Relaxed structures from a DFT study of these cases:
- solid Ba(C12H26O6)(hfac)2 (C12H26O6 has SMILES COCCOCCOCCOCCOCCOC); molecular crystal, 4 formula units per primitive cell
- gaseous Ba(C12H26O6)(hfac)2 (C12H26O6 has SMILES COCCOCCOCCOCCOCCOC); 4 formula units per primitive cell

They can include metastable forms, forms that only their symmetry keeps from distorting, and reference structures, such as a clean host or a free molecule. Many lattices were held, and may come from another functional.

The crystal (BaC22H28O10F12), relaxed in rev-vdW-DF2 with the lattice free:
{"group": "C2/c", "cell": {"a": 19.595, "b": 13.93, "c": 23.41, "beta": 107.61}, "sites": [["Ba", "8f", 0.2093, 0.0479, 0.1153], ["C", "8f", 0.0162, 0.2791, 0.1398], ["C", "8f", 0.0253, 0.393, 0.8581], ["C", "8f", 0.0659, 0.1898, 0.1556], ["C", "8f", 0.0671, 0.1117, 0.5162], ["C", "8f", 0.0784, 0.1526, 0.2138], ["C", "8f", 0.094, 0.1647, 0.6168], ["C", "8f", 0.096, 0.0544, 0.4741], ["C", "8f", 0.1012, 0.4297, 0.8935], ["C", "8f", 0.1035, 0.4988, 0.4366], ["C", "8f", 0.1148, 0.066, 0.2329], ["C", "8f", 0.1149, 0.0282, 0.2952], ["C", "8f", 0.1299, 0.107, 0.9585], ["C", "8f", 0.1353, 0.2064, 0.9852], ["C", "8f", 0.1624, 0.3809, 0.518], ["C", "8f", 0.1634, 0.3957, 0.2668], ["C", "8f", 0.1677, 0.4552, 0.4703], ["C", "8f", 0.1823, 0.4773, 0.232], ["C", "8f", 0.193, 0.2669, 0.7761], ["C", "8f", 0.1961, 0.2998, 0.0703], ["C", "8f", 0.1986, 0.3513, 0.7374], ["C", "8f", 0.2058, 0.3055, 0.3572], ["C", "8f", 0.242, 0.199, 0.8727], ["F", "8f", 0.0001, 0.3189, 0.3125], ["F", "8f", 0.003, 0.4474, 0.692], ["F", "8f", 0.0225, 0.3967, 0.6096], ["F", "8f", 0.0268, 0.3003, 0.8399], ["F", "8f", 0.0462, 0.3503, 0.1151], ["F", "8f", 0.0475, 0.2557, 0.4016], ["F", "8f", 0.0766, 0.0825, 0.3232], ["F", "8f", 0.0881, 0.0629, 0.7911], ["F", "8f", 0.0948, 0.3685, 0.5221], ["F", "8f", 0.1835, 0.0246, 0.3334], ["F", "8f", 0.1858, 0.2929, 0.5063], ["F", "8f", 0.2047, 0.4077, 0.5737], ["H", "8f", 0.0166, 0.0798, 0.5193], ["H", "8f", 0.045, 0.1312, 0.6219], ["H", "8f", 0.0538, 0.4774, 0.4446], ["H", "8f", 0.0544, 0.189, 0.244], ["H", "8f", 0.0556, 0.0533, 0.4292], ["H", "8f", 0.0558, 0.1858, 0.4992], ["H", "8f", 0.0826, 0.2398, 0.6023], ["H", "8f", 0.0848, 0.2248, 0.9947], ["H", "8f", 0.0893, 0.1077, 0.9137], ["H", "8f", 0.1129, 0.4113, 0.2771], ["H", "8f", 0.1364, 0.1612, 0.6599], ["H", "8f", 0.1391, 0.4862, 0.1891], ["H", "8f", 0.1423, 0.2714, 0.7876], ["H", "8f", 0.1448, 0.3114, 0.0798], ["H", "8f", 0.1451, 0.2595, 0.9534], ["H", "8f", 0.1465, 0.0853, 0.4703], ["H", "8f", 0.1554, 0.3189, 0.3677], ["H", "8f", 0.1562, 0.3292, 0.2397], ["H", "8f", 0.1562, 0.3457, 0.6937], ["H", "8f", 0.1816, 0.0834, 0.9532], ["H", "8f", 0.1911, 0.2157, 0.8818], ["H", "8f", 0.1939, 0.199, 0.7518], ["H", "8f", 0.2014, 0.2365, 0.333], ["H", "8f", 0.2037, 0.3585, 0.0408], ["H", "8f", 0.2334, 0.4627, 0.2227], ["H", "8f", 0.2381, 0.1263, 0.8532], ["H", "8f", 0.2489, 0.1478, 0.2712], ["H", "8f", 0.2493, 0.1975, 0.6013], ["O", "8f", 0.087, 0.1594, 0.1134], ["O", "8f", 0.1087, 0.0419, 0.9975], ["O", "8f", 0.1194, 0.1126, 0.5745], ["O", "8f", 0.1482, 0.0133, 0.2068], ["O", "8f", 0.1519, 0.393, 0.8788], ["O", "8f", 0.1891, 0.4373, 0.7676], ["O", "8f", 0.1936, 0.2093, 0.0401], ["O", "8f", 0.2205, 0.3824, 0.3217], ["O", "8f", 0.2302, 0.4676, 0.4674], ["O", "8f", 0.2475, 0.2318, 0.1696]]}

A free molecule (1 Ba, 22 C, 12 F, 28 H and 10 O atoms), relaxed in rev-vdW-DF2:
73
pbc="F F F"
H 3.091 2.799 -3.34
H -2.748 -3.247 3.176
H -3.6 0.272 -0.213
H -3.837 -1.508 -0.222
H -4.414 -0.521 -1.615
H -3.037 3.316 -1.606
H -2.115 1.893 -2.226
H -1.274 3.455 -1.959
H -2.991 -1.864 -3.097
H -2.417 -2.805 -1.674
H -2.589 3.986 0.722
H -0.839 4.102 0.318
H -0.792 -2.838 -3.569
H -0.635 -1.043 -3.475
H -1.248 3.709 2.752
H -2.061 2.143 2.366
H 1.84 -1.476 -2.771
H 1.456 -3.227 -2.915
H -0.145 1 3.618
H 0.553 2.636 3.897
H 1.733 -3.453 -0.411
H 3.246 -3.02 -1.296
H 2.397 1.074 3.924
H 2.49 2.009 2.382
H 3.981 -2.178 0.912
H 2.352 -2.459 1.632
H 3.725 -0.64 2.742
H 3.64 0.313 1.214
F 2.055 2.287 -5.385
F -0.101 2.176 -4.982
F 1.079 0.331 -5.18
F 3.612 4.2 -0.072
F 4.73 3.618 -1.872
F 4.82 2.364 -0.073
F -1.549 -5.253 2.837
F -1.026 -5.137 0.706
F 0.523 -4.847 2.238
F -4.29 -1.762 4.154
F -4.688 -0.238 2.623
F -3.358 0.222 4.312
O 0.458 0.919 -2.528
O 2.126 1.787 -0.312
O -0.209 -2.427 1.177
O -1.947 -0.244 1.965
C 2.439 2.276 -2.646
C -2.15 -2.557 2.589
C 1.328 1.583 -3.152
C 2.74 2.317 -1.269
C -1.036 -3.054 1.881
C -2.494 -1.195 2.584
O -2.338 -0.734 -1.467
O -1.774 2.333 -0.259
O 0.082 -2.1 -1.822
O -0.02 2.231 1.932
O 2.363 -1.477 -0.205
O 1.827 0.04 2.204
C 1.106 1.608 -4.683
C 3.986 3.132 -0.838
C -0.78 -4.581 1.934
C -3.714 -0.761 3.43
C -3.626 -0.622 -0.848
C -2.069 2.784 -1.588
C -2.234 -1.903 -2.29
C -1.639 3.419 0.665
C -0.853 -1.959 -2.898
C -1.3 2.87 2.03
C 1.429 -2.353 -2.235
C 0.506 1.786 3.188
C 2.24 -2.666 -0.999
C 1.903 1.264 2.951
C 2.975 -1.74 1.068
C 3.126 -0.447 1.83
Ba -0.017 0.079 0.038

A free molecule (1 Ba, 22 C, 12 F, 28 H and 10 O atoms), relaxed in rev-vdW-DF2:
73
pbc="F F F"
H 2.824 3.122 -3.271
H -2.694 -3.173 3.331
H -4.375 -0.446 -1.734
H -3.564 0.301 -0.304
H -3.875 -1.467 -0.336
H -2.946 3.304 -1.659
H -2.027 1.883 -2.288
H -1.183 3.442 -2.008
H -2.969 -1.838 -3.191
H -2.474 -2.81 -1.76
H -2.488 3.969 0.662
H -0.733 4.062 0.273
H -0.801 -2.903 -3.609
H -0.573 -1.115 -3.504
H -1.159 3.668 2.7
H -2.003 2.121 2.309
H 1.841 -1.628 -2.773
H 1.423 -3.374 -2.901
H -0.098 0.948 3.58
H 0.619 2.577 3.847
H 1.668 -3.565 -0.384
H 3.197 -3.194 -1.269
H 2.444 0.992 3.884
H 2.547 1.919 2.338
H 3.982 -2.299 0.891
H 2.361 -2.553 1.639
H 3.76 -0.724 2.697
H 3.662 0.201 1.153
F 1.777 2.65 -5.325
F -0.331 2.275 -4.837
F 1.012 0.591 -5.274
F 3.418 4.127 0.21
F 4.372 4.057 -1.766
F 4.83 2.514 -0.271
F -0.634 -5.214 1.08
F 0.615 -4.64 2.795
F -1.491 -5.182 3.101
F -4.302 -1.664 4.155
F -4.732 -0.298 2.49
F -3.445 0.359 4.147
O 0.503 0.834 -2.558
O 2.151 1.695 -0.333
O -0.199 -2.457 1.237
O -1.978 -0.258 1.874
C 2.278 2.455 -2.61
C -2.117 -2.517 2.684
C 1.247 1.665 -3.144
C 2.647 2.392 -1.25
C -0.989 -3.039 2.019
C -2.505 -1.174 2.561
O -2.314 -0.746 -1.536
O -1.686 2.308 -0.318
O 0.06 -2.204 -1.839
O 0.041 2.165 1.885
O 2.356 -1.603 -0.216
O 1.86 -0.043 2.17
C 0.942 1.808 -4.654
C 3.824 3.284 -0.786
C -0.639 -4.528 2.262
C -3.752 -0.711 3.352
C -3.611 -0.585 -0.948
C -1.979 2.769 -1.643
C -2.236 -1.912 -2.364
C -1.545 3.389 0.612
C -0.844 -2.024 -2.936
C -1.225 2.831 1.977
C 1.407 -2.491 -2.232
C 0.561 1.723 3.144
C 2.2 -2.804 -0.985
C 1.952 1.183 2.91
C 2.982 -1.851 1.053
C 3.151 -0.544 1.79
Ba 0.006 -0.002 0.003
